Relaxed crystal structures

Mg6Ni16Ge7 (Fm-3m), relaxed in r2SCAN:
{"group": "Fm-3m", "cell": {"a": 11.436}, "sites": [["Mg", "24e", 0.2952, 0, 0], ["Ni", "32f", 0.1186, 0.1186, 0.1186], ["Ni", "32f", 0.3306, 0.3306, 0.3306], ["Ge", "4a", 0, 0, 0], ["Ge", "24d", 0, 0.25, 0.25]]}

Ni2ZrGe (Pnma), relaxed in r2SCAN:
{"group": "Pnma", "cell": {"a": 7.075, "b": 6.359, "c": 5.078}, "sites": [["Zr", "4c", 0.0515, 0.25, 0.1533], ["Ni", "8d", 0.18, 0.0503, 0.5976], ["Ge", "4c", 0.3928, 0.25, 0.8424]]}

Ni2ZrGe (P21/c), relaxed in r2SCAN:
{"group": "P2_1/n", "cell": {"a": 5.064, "b": 7.072, "c": 6.374, "beta": 92.35}, "sites": [["Zr", "4e", 0.1489, 0.0514, 0.2605], ["Ni", "4e", 0.5943, 0.1683, 0.0434], ["Ni", "4e", 0.6069, 0.2029, 0.4401], ["Ge", "4e", 0.8491, 0.3961, 0.2214]]}

Ni5Ge (Cmme), relaxed in r2SCAN:
{"group": "Cmme", "cell": {"a": 5, "b": 6.884, "c": 7.583}, "sites": [["Ni", "4a", 0.25, 0, 0], ["Ni", "4g", 0, 0.25, 0.1728], ["Ni", "4g", 0, 0.25, 0.4992], ["Ni", "8l", 0.25, 0, 0.3366], ["Ge", "4g", 0, 0.25, 0.8337]]}

Ni5Ge (P4/mmm), relaxed in r2SCAN:
{"group": "P4/mmm", "cell": {"a": 3.527, "c": 10.508}, "sites": [["Ni", "2f", 0, 0.5, 0], ["Ni", "2h", 0.5, 0.5, 0.1677], ["Ni", "4i", 0, 0.5, 0.3375], ["Ni", "1b", 0, 0, 0.5], ["Ni", "1d", 0.5, 0.5, 0.5], ["Ge", "2g", 0, 0, 0.1687]]}

Ni15RhGe4 (P4/mmm), relaxed in r2SCAN:
{"group": "P4/mmm", "cell": {"a": 3.549, "c": 17.701}, "sites": [["Ni", "1a", 0, 0, 0], ["Ni", "2e", 0, 0.5, 0.5], ["Ni", "2g", 0, 0, 0.2021], ["Ni", "2g", 0, 0, 0.4006], ["Ni", "4i", 0, 0.5, 0.102], ["Ni", "4i", 0, 0.5, 0.3012], ["Rh", "1c", 0.5, 0.5, 0], ["Ge", "2h", 0.5, 0.5, 0.2023], ["Ge", "2h", 0.5, 0.5, 0.4006]]}
